Relaxed structures: R32 Ni3Se2(01-12) on Pbam Y4C5(110)

4 cells of Ni3Se2(01-12) on 2 of Y4C5(110), with [2-201] along [001]; the film is strained by +4.8% and −4.7% in the plane and +0.3% along its normal. The learned potential PET-MAD placed the film on the substrate, for up to three pairs of terminations. DFT then relaxed up to 6 Å on each side of the interface, with the rest of the substrate held and the rest of the film rigid, and the same atoms of each slab alone.

The interface (40 C, 48 Ni, 32 Se and 32 Y atoms), relaxed in r2SCAN+rVV10:
152
Lattice="-7.3226 0 0 -3.6613 -13.626 0 0 0 36" pbc="T T F"
C -5.489 -5.648 6.5
C -1.827 -5.648 6.5
C -9.147 -6.912 6.555
C -5.486 -6.912 6.555
Y -7.319 -12.277 7.069
Y -3.658 -12.277 7.069
Y -5.494 -3.23 7.151
Y -1.833 -3.23 7.151
C -5.491 -0.838 7.53
C -1.83 -0.838 7.53
Y -9.156 -9.196 7.555
Y -5.494 -9.196 7.555
C -9.15 -13.311 8.21
C -5.488 -13.311 8.21
Y -7.321 -6.048 8.199
Y -3.659 -6.048 8.199
C -7.325 -10.476 8.644
C -3.664 -10.476 8.644
C -7.322 -3.646 8.692
C -3.661 -3.646 8.692
C -9.153 -7.573 9.278
C -5.492 -7.573 9.278
Y -7.321 -1.226 9.286
Y -3.66 -1.226 9.286
Y -9.153 -11.65 9.91
Y -5.492 -11.65 9.91
C -5.492 -6.55 10.129
C -1.831 -6.55 10.129
Y -5.492 -3.981 10.414
Y -1.831 -3.981 10.414
Y -7.324 -8.736 10.494
Y -3.662 -8.736 10.494
C -5.489 -1.637 10.92
C -1.828 -1.637 10.92
C -5.489 -0.349 11.261
C -1.828 -0.349 11.261
C -5.486 -10.067 11.849
C -9.167 -10.065 11.894
C -9.166 -8.812 12.328
C -5.476 -8.836 12.357
Y -7.34 -1.786 12.788
Y -3.649 -1.739 12.794
Y -5.487 -6.465 12.909
Y -1.859 -6.466 12.921
C -1.823 -3.983 13.205
C -5.467 -3.947 13.159
Y -9.187 -12.467 13.308
Y -5.499 -12.385 13.315
Y -7.334 -9.18 13.913
Y -3.653 -9.201 13.975
C -5.466 -2.934 14.006
C -1.843 -2.93 14.032
C -7.324 -13.517 14.429
C -7.31 -6.837 14.548
C -0.024 -0.002 14.463
C -3.702 -6.796 14.61
C -9.193 -10.79 14.908
C -5.496 -10.628 15.084
Y -7.301 -4.477 15.192
Y -3.595 -4.414 15.258
C -9.08 -9.647 15.549
Y -1.864 -1.17 15.603
Y -5.511 -1.298 15.762
Y -7.371 -11.751 16.244
C -5.176 -9.928 16.155
Y -5.546 -7.164 16.234
Y -3.616 -11.951 16.276
Y -9.244 -7.304 16.27
C -1.652 -4.915 16.747
C -5.521 -4.837 17.009
C -5.205 -3.539 17.023
Ni -4.016 -9.381 17.391
C -2.16 -4.279 17.768
Se -7.599 -1.789 17.784
Se -3.648 -0.487 17.827
Se -9.268 -10.47 18.054
Ni -3.975 -4.675 18.281
Ni -2.542 -2.508 18.34
Se -3.914 -7.221 18.432
Ni -9.136 -12.806 18.485
Ni -4.253 -13.343 18.64
Ni -6.34 -3.72 18.626
Ni -6.734 -12.457 19.304
Ni -9.61 -8.687 19.351
Ni -1.45 -4.282 19.607
Ni -3.276 -11.083 19.838
Ni -5.725 -7.59 19.967
Ni -4.129 -0.968 20.068
Se -6.841 -5.526 20.253
Se -7.62 -8.885 20.592
Se -5.937 -2.258 20.626
Se -4.945 -12.44 20.653
Se -3.112 -5.475 20.718
Se -2.23 -2.183 20.699
Se -8.663 -12.344 20.753
Se -4.055 -8.982 20.874
Ni -5.081 -4.346 21.321
Ni -6.87 -11.046 21.389
Ni -0.424 -0.933 21.376
Ni -2.28 -7.604 21.476
Ni -7.185 -7.147 22.073
Ni -4.492 -10.732 22.185
Ni -2.689 -3.827 22.199
Ni -5.41 -0.477 22.171
Ni -8.224 -9.36 22.84
Ni -5.501 -12.83 22.885
Ni -3.688 -5.98 22.923
Ni -6.418 -2.622 22.864
Se -9.979 -10.768 23.598
Se -5.402 -7.361 23.598
Se -8.148 -3.955 23.598
Se -3.571 -0.548 23.598
Se -6.355 -10.683 23.652
Se -9.101 -7.277 23.652
Se -4.524 -3.87 23.652
Se -7.27 -0.464 23.652
Ni -9.118 -12.847 24.374
Ni -4.541 -9.441 24.374
Ni -7.287 -6.034 24.374
Ni -2.71 -2.628 24.374
Ni -6.729 -12.437 25.128
Ni -9.475 -9.031 25.128
Ni -4.898 -5.624 25.128
Ni -7.644 -2.218 25.128
Ni -3.206 -11.172 25.841
Ni -5.952 -7.765 25.841
Ni -1.376 -4.359 25.841
Ni -4.122 -0.952 25.841
Se -4.893 -12.578 26.558
Se -8.64 -12.401 26.599
Se -7.639 -9.171 26.558
Se -4.063 -8.995 26.599
Se -3.063 -5.765 26.558
Se -6.809 -5.588 26.599
Se -5.809 -2.358 26.558
Se -2.232 -2.182 26.599
Ni -6.823 -11.305 27.377
Ni -2.246 -7.898 27.377
Ni -4.992 -4.492 27.377
Ni -0.416 -1.085 27.377
Ni -4.497 -10.707 27.922
Ni -7.243 -7.3 27.922
Ni -2.667 -3.894 27.922
Ni -5.413 -0.487 27.922
Ni -5.058 -12.884 28.806
Ni -7.804 -9.478 28.806
Ni -3.228 -6.071 28.806
Ni -5.973 -2.665 28.806
Se -6.102 -10.913 29.57
Se -8.848 -7.506 29.57
Se -4.271 -4.1 29.57
Se -7.017 -0.694 29.57

The slab of Pbam Y4C5(110) alone (40 C and 32 Y atoms), relaxed in r2SCAN+rVV10:
72
Lattice="-7.3226 0 0 -3.6613 -13.626 0 0 0 24" pbc="T T F"
C -9.147 -6.912 6.944
C -5.486 -6.912 6.944
C -5.489 -5.648 6.889
C -1.827 -5.648 6.889
Y -7.319 -12.277 7.458
Y -3.658 -12.277 7.458
Y -5.494 -3.23 7.54
Y -1.833 -3.23 7.54
Y -9.156 -9.196 7.944
Y -5.494 -9.196 7.944
C -5.491 -0.838 7.919
C -1.83 -0.838 7.919
C -9.15 -13.311 8.598
C -5.488 -13.311 8.598
Y -7.321 -6.048 8.588
Y -3.659 -6.048 8.588
C -7.325 -10.476 9.032
C -3.664 -10.476 9.032
C -7.322 -3.646 9.081
C -3.661 -3.646 9.081
C -9.153 -7.573 9.667
C -5.492 -7.573 9.667
Y -7.321 -1.226 9.675
Y -3.66 -1.226 9.675
Y -9.153 -11.65 10.299
Y -5.492 -11.65 10.299
C -5.492 -6.55 10.518
C -1.831 -6.55 10.518
Y -5.492 -3.981 10.802
Y -1.831 -3.981 10.802
Y -7.324 -8.736 10.883
Y -3.662 -8.736 10.883
C -5.489 -1.637 11.308
C -1.828 -1.637 11.308
C -5.489 -0.349 11.649
C -1.828 -0.349 11.649
C -9.154 -10.135 12.396
C -5.492 -10.135 12.396
C -9.154 -8.85 12.709
C -5.493 -8.85 12.709
Y -5.493 -6.497 13.22
Y -1.832 -6.497 13.22
Y -7.322 -1.766 13.156
Y -3.661 -1.766 13.156
C -5.492 -3.964 13.503
C -1.831 -3.964 13.503
Y -9.153 -12.463 13.724
Y -5.492 -12.463 13.724
C -5.491 -2.911 14.326
C -1.83 -2.911 14.326
Y -7.323 -9.249 14.358
Y -3.662 -9.249 14.358
C -7.323 -6.81 14.943
C -3.662 -6.81 14.943
C -3.661 -0.002 14.991
C 0 -0.002 14.991
Y -7.323 -4.449 15.418
Y -3.662 -4.449 15.418
C -9.154 -10.783 15.468
C -5.493 -10.783 15.468
C -9.154 -9.618 16.108
C -5.493 -9.618 16.108
Y -5.492 -1.319 16.053
Y -1.831 -1.319 16.053
Y -7.322 -11.876 16.535
Y -3.661 -11.876 16.535
Y -9.153 -7.233 16.475
Y -5.492 -7.233 16.475
C -5.492 -3.59 17.117
C -1.83 -3.59 17.117
C -5.493 -4.853 17.169
C -1.831 -4.853 17.169

The strained slab of R32 Ni3Se2(01-12) alone (48 Ni and 32 Se atoms), relaxed in r2SCAN+rVV10:
80
Lattice="-7.3226 0 0 -3.6613 -13.626 0 0 0 25.6" pbc="T T F"
Se -10.04 -10.455 6.893
Se -5.464 -7.048 6.893
Se -8.21 -3.642 6.893
Se -3.633 -0.236 6.893
Ni -9.043 -12.455 7.646
Ni -4.466 -9.048 7.646
Ni -7.212 -5.642 7.646
Ni -2.636 -2.235 7.646
Ni -6.763 -12.342 8.513
Ni -9.508 -8.935 8.513
Ni -4.932 -5.529 8.513
Ni -7.678 -2.122 8.513
Ni -3.305 -11.025 9.078
Ni -6.051 -7.619 9.078
Ni -1.474 -4.212 9.078
Ni -4.22 -0.806 9.078
Se -4.946 -12.429 9.808
Se -7.692 -9.023 9.808
Se -3.115 -5.616 9.808
Se -5.861 -2.21 9.808
Se -8.731 -12.301 9.891
Se -4.154 -8.894 9.891
Se -6.9 -5.487 9.891
Se -2.323 -2.081 9.891
Ni -6.89 -11.092 10.606
Ni -2.313 -7.685 10.606
Ni -5.059 -4.279 10.606
Ni -0.483 -0.872 10.606
Ni -4.508 -10.662 11.316
Ni -7.254 -7.255 11.316
Ni -2.678 -3.849 11.316
Ni -5.424 -0.442 11.316
Ni -5.522 -12.798 12.052
Ni -8.268 -9.392 12.052
Ni -3.691 -5.985 12.052
Ni -6.437 -2.579 12.052
Se -9.999 -10.756 12.772
Se -6.375 -10.672 12.826
Se -9.121 -7.265 12.826
Se -5.423 -7.35 12.772
Se -8.169 -3.943 12.772
Se -4.545 -3.859 12.826
Se -7.291 -0.452 12.826
Se -3.592 -0.537 12.772
Ni -9.139 -12.836 13.548
Ni -4.562 -9.429 13.548
Ni -7.308 -6.023 13.548
Ni -2.731 -2.616 13.548
Ni -6.749 -12.426 14.301
Ni -9.495 -9.019 14.301
Ni -4.919 -5.613 14.301
Ni -7.665 -2.206 14.301
Ni -3.227 -11.161 15.015
Ni -5.973 -7.754 15.015
Ni -1.396 -4.348 15.015
Ni -4.142 -0.941 15.015
Se -4.914 -12.566 15.731
Se -7.66 -9.16 15.731
Se -3.084 -5.753 15.731
Se -5.83 -2.347 15.731
Se -8.661 -12.39 15.773
Se -4.084 -8.983 15.773
Se -6.83 -5.577 15.773
Se -2.253 -2.17 15.773
Ni -6.844 -11.294 16.551
Ni -2.267 -7.887 16.551
Ni -5.013 -4.481 16.551
Ni -0.437 -1.074 16.551
Ni -4.518 -10.695 17.095
Ni -7.264 -7.289 17.095
Ni -2.687 -3.882 17.095
Ni -5.433 -0.476 17.095
Ni -5.079 -12.873 17.979
Ni -7.825 -9.466 17.979
Ni -3.248 -6.06 17.979
Ni -5.994 -2.653 17.979
Se -6.123 -10.902 18.744
Se -8.869 -7.495 18.744
Se -4.292 -4.089 18.744
Se -7.038 -0.682 18.744
